Relaxed structures: Fm-3m RbCl(110) on P21/m ZrSe3(001)

2 cells of RbCl(110) on 3 of ZrSe3(001), with [001] along [1-10]; the film is strained by +1.2% and −0.6% in the plane and +0.0% along its normal. The learned potential PET-MAD placed the film on the substrate, for up to three pairs of terminations. DFT then relaxed up to 6 Å on each side of the interface, with the rest of the substrate held and the rest of the film rigid, and the same atoms of each slab alone.

The interface (16 Cl, 16 Rb, 54 Se and 18 Zr atoms), relaxed in r2SCAN+rVV10:
104
Lattice="3.761 5.4177 0 -7.522 5.4177 0 0 0 57.6" pbc="T T F"
Se -2.828 2.155 6.587
Se 0.933 2.155 6.587
Se -6.58 5.232 6.562
Se -2.819 5.232 6.562
Se 0.942 5.232 6.562
Se -2.828 7.573 6.587
Zr -0.943 0.978 8.208
Zr -4.704 6.396 8.208
Zr -0.943 6.396 8.208
Se -4.701 3.69 9.195
Se -0.94 3.69 9.195
Se -4.701 9.107 9.195
Se -6.583 6.395 10.19
Se -2.822 6.395 10.19
Se 0.939 6.395 10.19
Zr -2.821 3.688 11.176
Zr 0.94 3.688 11.176
Zr -2.821 9.106 11.176
Se -0.94 2.49 12.781
Se -4.701 4.844 12.838
Se -0.94 4.844 12.838
Se 2.821 4.844 12.838
Se -4.701 7.908 12.781
Se -0.94 7.907 12.781
Se -6.582 6.474 16.017
Se -2.821 6.474 16.017
Se 0.94 6.474 16.017
Se -2.821 3.41 16.075
Se 0.94 3.41 16.075
Se -2.821 8.828 16.075
Zr -0.94 2.211 17.679
Zr -4.701 7.629 17.679
Zr -0.94 7.629 17.679
Se -4.701 4.924 18.652
Se -0.94 4.924 18.652
Se 2.821 4.924 18.652
Se -2.821 2.209 19.668
Se 0.94 2.209 19.668
Se -2.821 7.627 19.668
Zr -6.582 4.922 20.64
Zr -2.821 4.922 20.64
Zr 0.94 4.922 20.64
Se -4.701 3.724 22.245
Se -0.94 3.724 22.245
Se -4.701 9.141 22.245
Se -4.701 6.078 22.302
Se -0.94 6.078 22.302
Se 2.821 6.078 22.302
Se -2.821 2.29 25.482
Se 0.94 2.29 25.482
Se -2.821 4.644 25.539
Se 0.94 4.644 25.539
Se -2.821 7.708 25.482
Se -2.821 10.062 25.539
Zr -4.701 3.445 27.143
Zr -0.94 3.445 27.143
Zr -4.701 8.863 27.143
Se -0.94 0.739 28.102
Se -4.698 6.163 28.115
Se -0.942 6.15 28.116
Se -2.819 3.445 29.13
Se 0.94 3.445 29.131
Se -2.822 8.863 29.129
Zr -6.589 6.159 30.096
Zr -2.82 6.157 30.104
Zr 0.948 6.152 30.099
Se -0.945 1.906 31.712
Se -4.708 4.966 31.696
Se 2.826 4.982 31.708
Se -0.931 7.338 31.709
Se -0.941 4.985 31.774
Se -4.702 7.32 31.782
Rb 0.902 3.444 34.911
Rb -2.843 6.172 34.942
Cl -0.987 0.739 35.032
Cl -4.731 3.469 34.993
Cl -0.969 4.804 37.147
Cl -4.739 7.519 37.145
Rb -2.865 2.106 37.21
Rb -6.614 4.805 37.208
Cl -0.978 0.743 39.522
Cl -4.739 3.452 39.522
Rb 0.902 3.452 39.522
Rb -2.859 6.16 39.522
Rb -2.859 2.097 41.838
Rb -6.62 4.806 41.838
Cl -0.978 4.806 41.838
Cl -4.739 7.515 41.838
Cl -0.978 0.743 44.155
Cl -4.739 3.452 44.155
Rb 0.902 3.452 44.155
Rb -2.859 6.16 44.155
Rb -2.859 2.097 46.471
Rb -6.62 4.806 46.471
Cl -0.978 4.806 46.471
Cl -4.739 7.515 46.471
Cl -0.977 0.751 48.847
Cl -4.738 3.46 48.847
Rb 0.91 3.458 48.815
Rb -2.851 6.167 48.815
Rb -2.862 2.101 51.029
Rb -6.623 4.809 51.029
Cl -0.975 4.805 51.035
Cl -4.736 7.514 51.035

The strained slab of Fm-3m RbCl(110) alone (16 Cl and 16 Rb atoms), relaxed in r2SCAN+rVV10:
32
Lattice="3.761 5.4177 0 -7.522 5.4177 0 0 0 30.24" pbc="T T F"
Cl -0.988 0.725 7.074
Rb 0.885 3.433 7.104
Cl -4.735 3.459 7.077
Rb -2.86 6.168 7.109
Rb -2.855 2.098 9.292
Rb -6.623 4.802 9.294
Cl -0.98 4.808 9.29
Cl -4.746 7.516 9.291
Cl -0.98 0.741 11.653
Cl -4.74 3.45 11.653
Rb 0.901 3.45 11.653
Rb -2.86 6.159 11.653
Rb -2.86 2.095 13.97
Rb -6.621 4.804 13.97
Cl -0.98 4.804 13.97
Cl -4.74 7.513 13.97
Cl -0.98 0.741 16.286
Cl -4.74 3.45 16.286
Rb 0.901 3.45 16.286
Rb -2.86 6.159 16.286
Rb -2.86 2.095 18.603
Rb -6.621 4.804 18.603
Cl -0.98 4.804 18.603
Cl -4.74 7.513 18.603
Rb 0.909 3.456 20.947
Rb -2.852 6.165 20.947
Cl -0.978 0.75 20.979
Cl -4.739 3.458 20.979
Rb -2.864 2.099 23.16
Rb -6.625 4.808 23.16
Cl -0.976 4.803 23.166
Cl -4.737 7.512 23.166
